Relaxed surfaces of NbVO5 (Pnma)

Miller indices refer to the conventional cell with roughly a = 11.9 Å, b = 5.5 Å, c = 6.9 Å. A slab's termination, or an adsorbate's site, needn't be the most stable one. Unless it was free, the lattice is the bulk crystal's, which may come from another functional.

A (011) slab (12 Nb, 60 O and 12 V atoms), relaxed in r2SCAN:
84
Lattice="8.9212 0 0 0 11.9054 0 0 0 29.1791" pbc="T T F"
O 5.614 7.586 7.348
O 0.834 10.514 7.505
O 6.462 11.727 7.968
V 5.366 7.719 8.894
V 0.865 10.094 9.018
O 1.26 8.323 9.171
O 3.695 7.183 9.26
O 5.604 9.367 9.383
Nb 6.414 11.162 9.562
O 6.58 6.684 9.739
O 8.246 10.341 9.72
O 2.09 11.075 9.884
O 0.309 5.854 10.002
Nb 1.969 6.827 10.015
O 4.653 0.09 10.148
O 7.394 0.909 10.49
O 2.888 5.02 10.466
Nb 3.017 0.532 10.823
O 1.159 1.516 10.757
O 5.632 4.437 10.763
Nb 7.5 5.382 10.758
O 3.661 2.439 11.042
O 8.138 3.522 10.978
V 8.51 1.856 11.278
V 4.05 4.087 11.264
O 2.052 7.517 11.746
O 6.399 10.532 11.885
O 7.568 6.038 12.42
O 3.056 11.817 12.544
O 8.431 1.517 13.014
O 3.943 4.504 12.957
V 6.44 10.105 13.437
V 1.924 7.846 13.469
O 6.822 8.418 13.589
O 2.199 9.508 13.74
O 0.437 7.429 14.032
O 4.859 10.408 14.146
O 3.121 6.935 14.241
O 7.636 11.031 14.266
Nb 7.353 6.733 14.394
Nb 3.093 11.12 14.402
O 5.67 6.023 14.514
O 1.321 0.071 14.666
Nb 8.56 0.78 14.785
Nb 3.898 5.168 14.777
O 3.871 0.983 14.938
O 8.277 5.078 14.913
O 2.132 4.455 15.033
O 6.554 1.476 15.147
O 4.793 3.555 15.439
O 0.17 2.466 15.59
V 5.067 1.893 15.71
V 0.552 4.152 15.742
O 7.482 7.47 16.165
O 3.049 10.457 16.222
O 3.935 5.865 16.636
O 8.344 0.085 16.759
O 0.592 4.579 17.294
O 4.94 1.565 17.433
V 7.403 7.808 17.901
V 2.942 10.039 17.915
O 3.33 8.392 18.137
O 7.774 9.474 18.201
Nb 3.974 6.485 18.356
O 5.832 7.469 18.422
O 1.359 10.39 18.416
Nb 8.413 11.334 18.421
O 8.518 6.862 18.689
O 4.103 10.973 18.713
O 2.338 6.042 19.031
Nb 5.022 0.874 19.165
O 6.682 11.807 19.177
O 4.901 5.122 19.295
O 0.411 0.731 19.441
O 7.667 4.389 19.459
Nb 0.578 5.21 19.617
O 1.388 3.414 19.796
O 3.297 1.23 19.919
O 5.731 2.371 20.008
V 6.127 4.141 20.161
V 1.626 1.766 20.285
O 0.529 5.775 21.212
O 6.158 4.562 21.674
O 1.378 1.633 21.831
